Relaxed structures: I41/amd Sn(100) on Fd-3m NdPt2(100)

8 cells of Sn(100) on 5 of NdPt2(100), with [001] along [01-3]; the film is strained by +4.8% and −4.0% in the plane and +0.0% along its normal. The learned potential PET-MAD placed the film on the substrate, for up to three pairs of terminations. DFT then relaxed up to 6 Å on each side of the interface, with the rest of the substrate held and the rest of the film rigid, and the same atoms of each slab alone.

The interface (Nd30Pt60Sn64), relaxed in r2SCAN+rVV10:
154
Lattice="5.473 10.9459 0 -10.9459 5.473 0 0 0 35.84" pbc="T T F"
Pt -6.513 5.462 6.883
Pt -1.04 5.461 6.883
Pt -6.513 10.934 6.883
Pt -1.04 10.934 6.883
Pt 4.433 10.934 6.883
Nd -5.297 2.744 7.184
Nd 0.176 2.744 7.184
Nd -5.297 8.217 7.184
Nd 0.176 8.217 7.184
Nd -5.297 13.69 7.184
Pt -2.824 4.12 8.429
Pt -8.281 6.82 8.437
Pt -2.808 6.82 8.437
Pt 2.665 6.82 8.437
Pt -8.297 9.593 8.429
Pt -2.824 9.593 8.429
Pt 2.649 9.593 8.429
Pt -2.808 12.293 8.437
Pt 2.665 12.293 8.437
Pt -2.824 15.066 8.429
Nd -10.873 5.478 9.392
Nd -5.401 5.479 9.392
Nd 0.072 5.479 9.392
Nd -5.401 10.951 9.392
Nd 0.072 10.951 9.392
Pt -1.376 2.741 10.349
Pt -6.849 8.214 10.349
Pt -1.376 8.214 10.349
Pt 4.096 8.214 10.349
Pt -1.376 13.687 10.349
Pt -4.128 2.734 10.377
Pt 1.345 2.734 10.377
Pt -4.128 8.207 10.377
Pt 1.345 8.207 10.377
Pt -4.128 13.68 10.377
Nd -8.173 5.471 11.336
Nd -2.7 5.471 11.336
Nd -8.173 10.944 11.336
Nd -2.7 10.944 11.336
Nd 2.773 10.943 11.336
Pt 0 1.368 12.348
Pt -5.473 4.105 12.348
Pt 0 4.105 12.348
Pt -5.473 6.841 12.348
Pt 0 6.841 12.348
Pt -5.473 9.578 12.348
Pt 0 9.578 12.348
Pt -5.473 12.314 12.348
Pt 0 12.314 12.348
Pt -5.473 15.051 12.348
Nd -2.679 2.75 13.279
Nd -8.247 8.248 13.301
Nd -2.721 8.225 13.32
Nd 2.757 8.194 13.342
Nd -2.807 13.681 13.261
Pt -9.586 5.512 14.234
Pt -6.852 5.469 14.178
Pt -1.393 5.503 14.243
Pt -4.186 10.925 14.243
Pt -1.435 10.92 14.211
Pt 4.064 10.94 14.216
Pt -6.895 10.993 14.216
Pt 1.302 5.421 14.333
Pt -4.144 5.484 14.26
Pt 1.31 10.916 14.312
Nd -0.047 13.649 15.132
Nd -5.472 8.119 15.209
Nd -0.002 8.237 15.329
Nd -5.394 13.918 15.401
Nd 0.046 2.649 15.45
Pt -2.699 1.433 16.086
Pt -8.153 4.114 16.076
Pt -2.8 4.089 16.086
Pt -8.133 6.8 16.082
Pt -8.163 9.504 16.145
Pt -2.864 12.343 16.062
Pt 2.696 6.819 16.163
Pt -2.773 6.861 16.174
Pt -2.821 9.642 16.195
Pt 2.767 9.575 16.23
Nd -5.673 10.911 17.116
Nd -5.363 5.213 17.42
Nd 0.48 11.212 17.527
Nd -0.674 5.501 17.715
Pt -1.35 13.521 17.898
Pt -6.601 8.056 18.061
Pt -1.04 8.601 18.1
Nd 4.511 11.127 18.121
Pt -6.521 13.633 18.114
Sn -3.908 8.169 18.246
Pt -2.156 2.847 18.337
Sn 1.601 7.948 18.332
Sn -9.006 6.94 18.559
Sn -3.804 14.629 18.581
Sn -2.675 11.22 18.659
Sn -0.108 3.014 20.031
Sn -5.216 12.195 20.046
Sn -5.664 3.1 20.131
Sn -6.869 9.738 20.108
Sn -3.086 4.599 20.152
Sn 1.462 5.527 20.182
Sn 2.123 11.996 20.241
Sn -6.63 6.319 20.303
Sn -2.067 7.328 20.387
Sn 3.284 9.195 20.44
Sn -0.474 10.059 20.443
Sn -3.483 15.011 21.893
Sn 0.369 2.607 22.899
Sn -7.813 6.847 22.932
Sn -3.558 8.127 22.899
Sn -2.232 10.878 22.919
Sn -4.848 12.369 22.919
Sn -2.304 4.095 22.97
Sn -6.23 9.515 22.958
Sn -0.913 13.671 22.969
Sn 1.891 5.313 23.088
Sn -5.056 5.484 23.146
Sn 3.269 8.01 23.099
Sn 0.601 9.485 23.127
Sn 4.877 10.659 23.077
Sn 2.053 12.224 23.115
Sn -0.788 6.765 23.161
Sn -0.526 3.214 25.964
Sn -3.263 4.582 25.964
Sn -5.999 5.951 25.964
Sn 0.6 6.072 25.958
Sn -8.736 7.319 25.964
Sn -2.136 7.44 25.958
Sn 2.21 8.687 25.964
Sn -4.873 8.809 25.958
Sn -0.526 10.055 25.964
Sn -7.609 10.177 25.958
Sn -3.263 11.424 25.964
Sn 3.337 11.545 25.958
Sn -5.999 12.792 25.964
Sn 0.6 12.913 25.958
Sn -2.136 14.282 25.958
Sn -4.873 15.65 25.958
Sn 0.681 2.61 28.74
Sn -2.056 3.978 28.74
Sn -4.792 5.346 28.74
Sn 2.12 5.31 28.731
Sn -7.529 6.715 28.74
Sn -0.616 6.678 28.731
Sn -3.353 8.046 28.731
Sn 3.417 8.083 28.74
Sn -6.089 9.415 28.731
Sn 0.681 9.451 28.74
Sn -2.056 10.819 28.74
Sn 4.857 10.783 28.731
Sn -4.792 12.187 28.74
Sn 2.12 12.151 28.731
Sn -0.616 13.519 28.731
Sn -3.353 14.888 28.731

The strained slab of I41/amd Sn(100) alone (Sn64), relaxed in r2SCAN+rVV10:
64
Lattice="5.473 10.9459 0 -10.9459 5.473 0 0 0 21.6" pbc="T T F"
Sn -0.607 3.268 6.58
Sn -3.341 4.639 6.58
Sn -6.078 6.007 6.581
Sn 0.754 6.008 6.578
Sn -8.815 7.376 6.581
Sn -1.982 7.38 6.577
Sn -4.718 8.748 6.577
Sn 2.13 8.741 6.58
Sn -7.455 10.116 6.578
Sn -0.605 10.112 6.58
Sn -3.341 11.48 6.58
Sn 3.491 11.481 6.577
Sn -6.078 12.848 6.581
Sn 0.755 12.853 6.579
Sn -1.982 14.221 6.577
Sn -4.718 15.589 6.575
Sn 0.722 2.606 9.328
Sn -2.015 3.973 9.328
Sn -4.751 5.342 9.328
Sn 2.168 5.303 9.325
Sn -7.488 6.71 9.328
Sn -0.569 6.671 9.324
Sn -3.305 8.04 9.324
Sn 3.459 8.078 9.328
Sn -6.041 9.408 9.325
Sn 0.722 9.446 9.328
Sn -2.014 10.815 9.328
Sn 4.905 10.776 9.324
Sn 2.168 12.144 9.325
Sn -4.75 12.183 9.328
Sn -0.568 13.512 9.326
Sn -3.305 14.881 9.324
Sn -0.493 3.208 12.302
Sn -3.23 4.576 12.302
Sn -5.966 5.944 12.302
Sn 0.633 6.066 12.296
Sn -8.703 7.312 12.302
Sn -2.103 7.434 12.296
Sn 2.243 8.681 12.302
Sn -4.84 8.802 12.296
Sn -0.494 10.049 12.302
Sn -7.576 10.17 12.296
Sn -3.23 11.417 12.302
Sn 3.37 11.539 12.296
Sn -5.966 12.785 12.302
Sn 0.633 12.907 12.296
Sn -2.103 14.275 12.296
Sn -4.84 15.643 12.296
Sn 0.714 2.603 15.078
Sn -2.023 3.971 15.078
Sn -4.759 5.34 15.078
Sn 2.153 5.304 15.069
Sn -7.496 6.708 15.078
Sn -0.583 6.672 15.069
Sn -3.32 8.04 15.069
Sn 3.45 8.076 15.078
Sn -6.056 9.408 15.069
Sn 0.714 9.444 15.078
Sn -2.023 10.813 15.078
Sn 4.89 10.777 15.069
Sn 2.153 12.145 15.069
Sn -4.759 12.181 15.078
Sn -0.583 13.513 15.069
Sn -3.32 14.881 15.069

The interface (Nd30Pt60Sn64), relaxed in r2SCAN+rVV10:
154
Lattice="5.473 10.9459 0 -10.9459 5.473 0 0 0 35.84" pbc="T T F"
Nd -2.743 2.743 7.124
Nd -8.216 8.216 7.124
Nd -2.743 8.216 7.124
Nd 2.73 8.216 7.124
Nd -2.743 13.689 7.124
Pt -9.629 5.478 8.086
Pt -6.789 5.471 8.094
Pt -4.156 5.478 8.086
Pt -1.317 5.47 8.094
Pt 1.317 5.478 8.086
Pt -6.789 10.944 8.094
Pt -1.317 10.943 8.094
Pt 4.156 10.943 8.094
Pt -4.156 10.951 8.086
Pt 1.317 10.951 8.086
Nd -5.479 2.739 9.054
Nd -0.006 2.739 9.054
Nd -5.479 8.212 9.054
Nd -0.006 8.212 9.054
Nd -5.479 13.685 9.054
Pt -2.738 1.382 9.987
Pt -2.743 4.093 9.985
Pt -8.211 6.855 9.987
Pt -2.738 6.855 9.987
Pt 2.735 6.855 9.987
Pt -8.216 9.566 9.985
Pt -2.744 9.566 9.985
Pt 2.729 9.566 9.985
Pt -2.738 12.328 9.987
Pt -2.744 15.039 9.985
Nd 0.002 0.006 11.013
Nd -5.471 5.479 11.013
Nd 0.002 5.479 11.013
Nd -5.471 10.952 11.013
Nd 0.002 10.952 11.013
Pt -4.1 2.737 11.984
Pt -1.362 2.737 11.973
Pt -9.573 8.21 11.984
Pt -6.835 8.21 11.973
Pt -4.1 8.21 11.984
Pt -1.362 8.21 11.973
Pt 1.373 8.21 11.984
Pt -6.835 13.683 11.973
Pt -4.1 13.683 11.984
Pt -1.362 13.683 11.973
Nd -8.183 10.922 12.947
Nd -8.2 5.491 12.992
Nd -2.755 5.469 12.954
Nd -2.737 10.957 12.963
Nd 2.745 10.961 12.973
Pt -0.005 4.121 13.829
Pt 0.001 9.597 13.826
Pt -0.004 1.389 13.938
Pt -5.464 4.107 13.908
Pt -5.471 6.849 13.903
Pt -0.033 6.87 13.864
Pt -5.474 9.567 13.9
Pt -5.464 12.312 13.902
Pt 0.005 12.355 13.866
Pt -5.47 15.06 13.891
Nd -2.84 8.208 14.927
Nd 2.889 8.19 14.949
Nd -2.622 2.774 14.983
Nd -8.24 8.207 15.039
Nd -2.854 13.692 14.979
Pt 1.417 5.493 15.639
Pt -1.383 10.975 15.684
Pt 1.396 10.957 15.671
Pt -9.57 5.432 15.815
Pt -1.332 5.439 15.758
Pt -6.838 5.509 15.79
Pt -4.068 5.509 15.813
Pt -6.809 10.918 15.802
Pt -4.108 10.934 15.802
Pt 4.106 10.898 15.848
Nd 0.015 8.384 16.723
Nd -5.472 2.936 16.895
Nd -0.078 2.174 17.415
Nd -5.415 8.3 17.352
Nd -5.487 13.633 17.484
Pt 2.65 6.828 17.66
Pt -2.575 6.872 17.695
Pt -8.329 9.581 17.695
Pt -2.628 9.64 17.721
Pt -2.648 12.314 17.68
Pt 2.509 12.284 17.732
Pt -8.155 4.122 17.791
Pt -2.676 4.109 17.84
Pt -8.158 6.809 17.815
Pt 2.595 9.597 17.772
Sn 0.081 5.477 18.184
Sn 0.043 10.979 18.837
Sn -6.404 5.566 19.527
Sn -6.988 11.008 19.638
Sn -9.768 5.251 19.683
Sn -3.966 10.979 19.659
Sn -3.981 2.735 19.835
Sn 1.625 8.088 19.773
Sn -1.564 8.301 19.782
Sn 3.736 11.091 19.808
Sn -1.782 13.541 19.867
Sn -3.503 5.835 19.962
Sn -8.818 8.295 19.987
Sn -0.836 3.656 20.337
Sn -5.506 8.427 20.659
Sn -6.06 13.757 20.699
Sn 0.409 11.03 21.902
Sn -6.529 4.789 22.497
Sn -9.389 5.792 22.57
Sn -3.775 10.337 22.641
Sn 1.656 7.555 22.718
Sn -1.257 8.604 22.742
Sn 3.238 10.184 22.7
Sn -6.733 11.28 22.743
Sn -3.944 2.899 22.803
Sn 0.493 4.767 22.842
Sn -2.408 5.671 22.849
Sn -1.945 12.816 22.782
Sn -0.984 2.003 22.948
Sn -7.905 8.449 22.889
Sn -4.949 7.218 23.195
Sn -4.724 13.896 23.205
Sn -0.494 3.027 25.823
Sn -3.109 4.636 25.817
Sn -5.967 5.763 25.823
Sn 0.874 5.763 25.823
Sn -8.582 7.373 25.817
Sn -1.741 7.373 25.817
Sn -4.599 8.5 25.823
Sn 2.242 8.5 25.823
Sn -7.214 10.109 25.817
Sn -0.373 10.109 25.817
Sn -3.231 11.236 25.823
Sn 3.61 11.236 25.823
Sn -5.846 12.846 25.817
Sn 0.996 12.846 25.817
Sn -1.863 13.973 25.823
Sn -4.478 15.582 25.817
Sn -1.099 1.819 28.6
Sn -3.871 3.116 28.59
Sn -6.572 4.556 28.6
Sn 0.269 4.556 28.6
Sn -9.344 5.853 28.59
Sn -2.503 5.853 28.59
Sn -5.203 7.292 28.6
Sn 1.638 7.292 28.6
Sn -7.976 8.589 28.59
Sn -1.135 8.589 28.59
Sn -3.835 10.029 28.6
Sn 3.006 10.029 28.6
Sn -6.608 11.326 28.59
Sn 0.233 11.326 28.59
Sn -2.467 12.765 28.6
Sn -5.24 14.062 28.59

The interface (Nd30Pt60Sn64), relaxed in r2SCAN+rVV10:
154
Lattice="5.473 10.9459 0 -10.9459 5.473 0 0 0 35.84" pbc="T T F"
Pt -9.636 5.471 6.96
Pt -6.78 5.473 6.963
Pt -4.163 5.471 6.96
Pt -1.307 5.473 6.963
Pt 1.31 5.471 6.96
Pt -6.78 10.946 6.963
Pt -4.163 10.944 6.96
Pt -1.307 10.946 6.963
Pt 1.31 10.944 6.96
Pt 4.166 10.946 6.963
Nd -5.467 2.741 7.231
Nd 0.005 2.741 7.231
Nd -5.468 8.214 7.231
Nd 0.005 8.214 7.231
Nd -5.468 13.687 7.231
Pt -2.735 1.377 8.814
Pt -2.737 4.089 8.807
Pt -8.208 6.85 8.814
Pt -2.735 6.85 8.814
Pt 2.738 6.85 8.814
Pt -8.21 9.562 8.807
Pt -2.737 9.562 8.807
Pt 2.736 9.562 8.807
Pt -2.735 12.323 8.814
Pt -2.737 15.035 8.807
Nd 0 0.001 9.629
Nd -5.473 5.474 9.629
Nd 0 5.474 9.629
Nd -5.473 10.947 9.629
Nd 0 10.947 9.629
Pt -4.109 2.733 10.726
Pt -1.355 2.737 10.719
Pt 1.364 2.733 10.726
Pt -6.828 8.21 10.719
Pt -4.109 8.206 10.726
Pt -1.355 8.21 10.719
Pt 1.364 8.206 10.726
Pt -6.828 13.683 10.719
Pt -4.109 13.679 10.726
Pt -1.355 13.683 10.719
Nd -8.21 5.471 11.665
Nd -2.737 5.471 11.665
Nd 2.736 5.471 11.665
Nd -2.737 10.944 11.665
Nd 2.735 10.944 11.665
Pt -5.42 4.093 12.594
Pt -0.004 4.13 12.597
Pt -5.501 6.844 12.628
Pt 0 6.874 12.635
Pt -5.478 9.579 12.645
Pt -0.005 9.601 12.61
Pt -0.006 12.334 12.642
Pt -5.465 15.055 12.636
Pt -0.004 1.396 12.669
Pt -5.44 12.323 12.652
Nd -2.748 8.234 13.585
Nd 2.787 8.182 13.609
Nd -2.612 2.758 13.662
Nd -8.3 8.277 13.655
Nd -2.754 13.65 13.681
Pt -6.801 5.35 14.496
Pt -9.514 5.465 14.538
Pt -4.096 5.493 14.512
Pt -1.329 5.472 14.535
Pt 1.345 5.478 14.512
Pt 1.344 10.928 14.546
Pt -6.846 10.989 14.53
Pt -4.141 10.927 14.624
Pt -1.385 10.943 14.556
Pt 4.077 10.95 14.558
Nd -0.027 8.275 15.432
Nd -5.428 2.768 15.547
Nd -5.418 8.163 15.493
Nd -5.486 14.055 15.677
Nd 0.025 2.277 16.015
Pt -7.973 6.878 16.317
Pt -2.697 4.086 16.389
Pt -2.722 6.844 16.38
Pt 2.673 6.849 16.411
Pt -8.29 9.588 16.429
Pt 2.65 9.594 16.535
Pt 2.652 12.256 16.509
Pt -2.716 12.374 16.478
Pt -8.116 4.188 16.621
Pt -2.686 9.658 16.588
Nd -5.745 11.068 17.435
Nd 0.03 5.536 17.492
Nd 0.12 10.766 17.838
Nd -5.054 5.589 17.949
Sn -9.14 5.935 18.526
Sn -7.214 8.245 18.519
Sn -1.288 13.717 18.538
Sn -3.532 2.73 18.602
Sn -4.361 13.799 18.599
Sn -2.493 8.014 18.673
Sn 2.245 8.036 18.706
Nd 4.036 10.82 18.957
Sn -2.896 11.062 19.084
Sn -0.363 2.971 19.313
Sn 2.204 4.773 19.97
Sn -2.372 5.09 20.053
Sn -0.206 7.383 20.355
Sn -4.888 8.032 20.38
Sn -5.502 11.115 20.685
Sn 1.374 11.568 20.687
Sn -6.729 4.604 20.933
Sn -4.215 15.316 21.161
Sn 3.55 8.577 21.548
Sn -1.312 10.881 21.543
Sn 0.019 1.574 21.818
Sn -7.641 10.297 22.851
Sn -1.782 13.39 22.917
Sn -4.227 2.51 23.012
Sn -2.767 5.186 22.987
Sn -5.494 6.458 23.046
Sn 1.372 7.178 23.029
Sn -1.521 8.325 23.02
Sn 3.229 11.172 22.979
Sn -4.944 12.964 22.998
Sn -8.333 7.467 23.085
Sn 0.071 4.306 23.167
Sn -4.458 9.431 23.152
Sn -0.79 2.448 25.964
Sn -3.405 4.058 25.958
Sn -6.263 5.184 25.964
Sn 0.578 5.184 25.964
Sn -8.878 6.794 25.958
Sn -2.037 6.794 25.958
Sn -4.895 7.921 25.964
Sn 1.946 7.921 25.964
Sn -7.51 9.53 25.958
Sn -0.669 9.53 25.958
Sn -3.527 10.657 25.964
Sn 3.315 10.657 25.964
Sn -6.141 12.267 25.958
Sn 0.7 12.267 25.958
Sn -2.158 13.394 25.964
Sn -4.773 15.003 25.958
Sn -1.394 1.24 28.74
Sn -4.167 2.537 28.731
Sn -6.867 3.977 28.74
Sn -0.026 3.977 28.74
Sn -9.64 5.274 28.731
Sn -2.799 5.274 28.731
Sn -5.499 6.713 28.74
Sn 1.342 6.713 28.74
Sn -8.272 8.01 28.731
Sn -1.431 8.01 28.731
Sn -4.131 9.45 28.74
Sn 2.71 9.45 28.74
Sn -6.904 10.747 28.731
Sn -0.062 10.747 28.731
Sn -2.763 12.186 28.74
Sn -5.535 13.483 28.731
